Relaxed point defects in BiNbCe2Ba4O12 (R-3)

Each is one defect in a periodic cell, named by the atoms that it adds and removes. Nearby atoms may have rearranged, and its site needn't be the most stable one. Unless it was free, the lattice is the bulk crystal's, which may come from another functional.

Bi in place of one Ce atom (Ba12Bi4Ce5Nb3O36, charge +1), loosely relaxed in r2SCAN:
60
Lattice="-3.0893 -1.7836 -9.994 -9.2678 -5.3508 0 -9.2678 5.3508 0" pbc="T T T"
Bi -9.267 -1.78 -9.993
Bi -12.355 3.567 -9.988
O -15.122 -3.577 -8.696
Ba -12.373 -3.576 -8.743
O -8.903 -3.617 -8.702
O -10.997 -1.205 -8.686
O -4.872 -1.167 -8.683
O -14.034 -0.606 -8.661
O -12.012 1.721 -8.67
Ba -15.436 1.771 -8.73
Ba -9.273 1.788 -8.72
O -10.995 -5.944 -8.627
O -17.178 -1.18 -8.633
O -7.888 -0.566 -8.638
Ce -9.277 -5.341 -7.433
Ce -12.342 -0.008 -7.428
Ce -6.184 0.01 -7.428
Ba -15.447 -1.777 -6.257
Ba -9.269 -1.781 -6.262
O -13.637 -4.635 -6.167
O -10.772 -4.11 -6.157
O -6.484 -1.923 -6.162
Ba -3.093 -1.78 -6.232
O -16.725 0.714 -6.155
O -10.526 0.696 -6.165
O -13.875 1.206 -6.16
O -18.834 -1.904 -6.133
O -12.649 -1.911 -6.144
O -7.685 1.235 -6.142
Nb -12.357 -3.569 -4.998
Nb -15.442 1.785 -4.999
Nb -9.271 1.792 -4.996
O -13.938 -3.006 -3.854
O -4.908 -2.483 -3.877
O -15.146 0.13 -3.857
O -8.975 0.132 -3.85
O -2.777 0.131 -3.89
O -10.852 2.341 -3.873
O -7.75 -2.999 -3.845
O -11.086 -2.48 -3.843
O -7.991 2.867 -3.842
Ba -18.547 -0.014 -3.704
Ba -12.357 0.022 -3.722
Ba -6.163 -0.005 -3.714
Ce -15.445 -1.785 -2.555
Ce -9.273 -1.784 -2.563
Bi -3.085 -1.781 -2.541
O -4.494 -0.604 -1.382
O -12.657 1.769 -1.376
O -10.646 4.195 -1.387
Ba -12.338 -3.589 -1.267
O -9.6 -3.512 -1.305
Ba -6.159 -3.523 -1.292
O -13.728 -1.239 -1.334
O -7.58 -1.166 -1.339
O -16.757 -0.568 -1.338
O -10.608 -0.628 -1.29
Ba -9.301 1.794 -1.27
O -6.555 1.829 -1.297
Bi -12.362 -0.002 -0.001

Bi in place of one Ce atom (Ba12Bi4Ce5Nb3O36, charge -1), loosely relaxed in r2SCAN:
60
Lattice="-3.0893 -1.7836 -9.994 -9.2678 -5.3508 0 -9.2678 5.3508 0" pbc="T T T"
Bi -15.437 -1.77 -9.993
Ba -6.205 -3.54 -8.818
O -8.918 -3.669 -8.695
O -14.99 -3.621 -8.665
Ba -12.327 -3.569 -8.722
O -11.074 -1.177 -8.688
Ba -9.284 1.747 -8.715
O -11.012 -5.926 -8.576
O -17.253 -1.281 -8.631
O -4.835 -1.217 -8.583
O -14.094 -0.486 -8.611
O -7.865 -0.547 -8.64
O -11.985 1.787 -8.59
Ce -18.525 -0.022 -7.414
Ce -12.376 0.007 -7.41
Ce -6.17 0.021 -7.42
Ba -15.441 -1.769 -6.271
Ba -9.265 -1.786 -6.279
Ba -3.098 -1.778 -6.328
O -10.797 -4.076 -6.189
O -12.7 -1.882 -6.194
O -6.501 -1.94 -6.156
O -16.738 0.639 -6.184
O -10.481 0.696 -6.199
O -7.628 1.268 -6.202
O -13.598 -4.703 -6.077
O -18.911 -1.913 -6.064
O -13.823 1.272 -6.037
Nb -6.222 -3.551 -4.992
Nb -12.325 -3.538 -4.989
Nb -9.255 1.747 -4.987
O -7.948 -3.097 -3.978
O -11.082 -2.282 -3.96
O -8.788 0.023 -3.994
O -13.95 -2.94 -3.908
O -15.212 0.079 -3.901
O -7.926 2.844 -3.897
O -11.918 -4.93 -3.716
O -5.233 -2.532 -3.685
Ba -18.514 -0.056 -3.703
Ba -12.413 0.022 -3.688
Ba -6.133 0.033 -3.694
O -10.656 2.088 -3.708
Ce -15.442 -1.783 -2.583
Ce -9.271 -1.773 -2.617
Bi -12.362 3.562 -2.558
O -9.665 -3.519 -1.391
O -13.711 -1.202 -1.413
O -7.525 -1.24 -1.438
O -16.784 -0.599 -1.361
O -10.571 -0.52 -1.406
O -6.523 1.804 -1.379
Ba -6.185 -3.567 -1.263
Ba -12.352 -3.549 -1.266
O -4.34 -0.558 -1.304
Ba -9.259 1.798 -1.265
O -12.788 1.878 -1.282
O -10.69 4.054 -1.296
Bi -6.169 -0.014 -0.018
Bi -0.022 0.005 -0.011

Bi in place of one Nb atom (Ba12Bi4Ce6Nb2O36, charge -2), loosely relaxed in r2SCAN:
60
Lattice="-3.0893 -1.7836 -9.994 -9.2678 -5.3508 0 -9.2678 5.3508 0" pbc="T T T"
Bi -15.447 -1.773 -9.992
O -17.348 -1.184 -8.846
O -11.903 1.657 -8.8
Ba -9.259 1.797 -8.765
Ba -12.37 -3.593 -8.716
Ba -6.222 -3.564 -8.749
O -11.094 -1.287 -8.669
O -7.901 -0.451 -8.718
O -11.042 -5.883 -8.59
O -15.02 -3.574 -8.609
O -8.906 -3.566 -8.592
O -4.864 -1.288 -8.589
O -14.163 -0.51 -8.531
Ce -12.332 0.008 -7.452
Ce -18.549 -0.03 -7.436
Ce -6.2 0.017 -7.439
Ba -9.331 -1.809 -6.256
Ba -3.075 -1.713 -6.258
O -16.792 0.418 -6.256
O -18.907 -1.959 -6.194
Ba -15.375 -1.82 -6.248
O -6.677 -1.677 -6.189
O -10.449 0.643 -6.206
O -13.516 1.28 -6.153
O -13.61 -4.65 -6.132
O -10.772 -4.14 -6.078
O -12.635 -1.926 -6.111
O -7.649 1.317 -6.143
Nb -12.36 -3.562 -4.963
Bi -6.179 -3.566 -4.996
Nb -9.267 1.778 -5.03
O -8.994 0.142 -3.882
O -10.856 2.357 -3.917
O -8.014 2.865 -3.865
O -13.977 -3.106 -3.849
O -8.117 -3.059 -3.845
O -11.183 -2.426 -3.785
O -14.947 -0.115 -3.811
O -2.719 0.174 -3.8
O -4.827 -2.198 -3.741
Ba -18.551 -0.072 -3.735
Ba -12.296 0.025 -3.738
Ba -6.25 0.035 -3.746
Ce -15.427 -1.805 -2.554
Ce -3.076 -1.754 -2.555
Ce -9.295 -1.792 -2.541
O -7.461 -1.275 -1.466
O -16.761 -0.495 -1.409
O -12.719 1.781 -1.403
O -6.608 1.789 -1.383
O -10.585 4.1 -1.402
O -13.724 -1.335 -1.277
O -10.532 -0.499 -1.321
Ba -9.258 1.809 -1.277
Ba -12.367 -3.583 -1.224
O -9.723 -3.444 -1.199
Ba -15.404 1.778 -1.238
O -4.281 -0.601 -1.147
Bi -9.267 -5.35 -0.002
Bi -6.181 -0.011 -0.001

Bi in place of one Nb atom (Ba12Bi4Ce6Nb2O36, charge -1, atomic moments summing to 0.9 μB), loosely relaxed in r2SCAN:
60
Lattice="-3.0893 -1.7836 -9.994 -9.2678 -5.3508 0 -9.2678 5.3508 0" pbc="T T T"
Bi -15.443 -1.778 -9.99
O -17.333 -1.171 -8.828
O -11.929 1.656 -8.791
Ba -9.263 1.795 -8.764
Ba -12.376 -3.595 -8.729
Ba -6.22 -3.575 -8.748
O -11.097 -1.267 -8.672
O -7.918 -0.489 -8.661
O -15.057 -3.59 -8.618
O -8.929 -3.578 -8.607
O -4.883 -1.268 -8.623
O -11.047 -5.913 -8.547
O -14.153 -0.536 -8.521
Ce -18.541 -0.019 -7.435
Ce -12.342 0.011 -7.449
Ce -6.192 0.005 -7.436
Ba -15.389 -1.821 -6.261
Ba -9.332 -1.796 -6.268
Ba -3.054 -1.724 -6.271
O -16.734 0.52 -6.282
O -13.597 -4.643 -6.164
O -18.848 -1.934 -6.172
O -6.62 -1.748 -6.174
O -10.466 0.674 -6.21
O -13.612 1.283 -6.152
O -10.755 -4.148 -6.065
O -12.621 -1.919 -6.114
O -7.641 1.281 -6.113
Nb -12.361 -3.563 -4.975
Bi -6.179 -3.568 -4.997
Nb -9.265 1.779 -5.018
O -13.985 -3.068 -3.881
O -9.007 0.134 -3.88
O -10.871 2.364 -3.93
O -8.017 -3.064 -3.845
O -11.16 -2.46 -3.784
O -15.005 -0.04 -3.824
O -2.777 0.148 -3.823
O -8.029 2.858 -3.83
O -4.892 -2.303 -3.714
Ba -18.569 -0.061 -3.726
Ba -12.294 0.011 -3.727
Ba -6.24 0.038 -3.732
Ce -15.434 -1.789 -2.559
Ce -3.086 -1.767 -2.557
Ce -9.285 -1.795 -2.543
O -7.473 -1.247 -1.473
O -16.743 -0.514 -1.374
O -12.698 1.79 -1.388
O -6.57 1.807 -1.374
O -10.578 4.128 -1.446
O -13.708 -1.295 -1.333
O -10.53 -0.518 -1.318
Ba -9.25 1.809 -1.263
Ba -12.362 -3.579 -1.225
O -9.696 -3.443 -1.205
O -4.295 -0.613 -1.165
Ba -15.407 1.792 -1.239
Bi -6.184 -0.007 -0.002
Bi 0 0 0
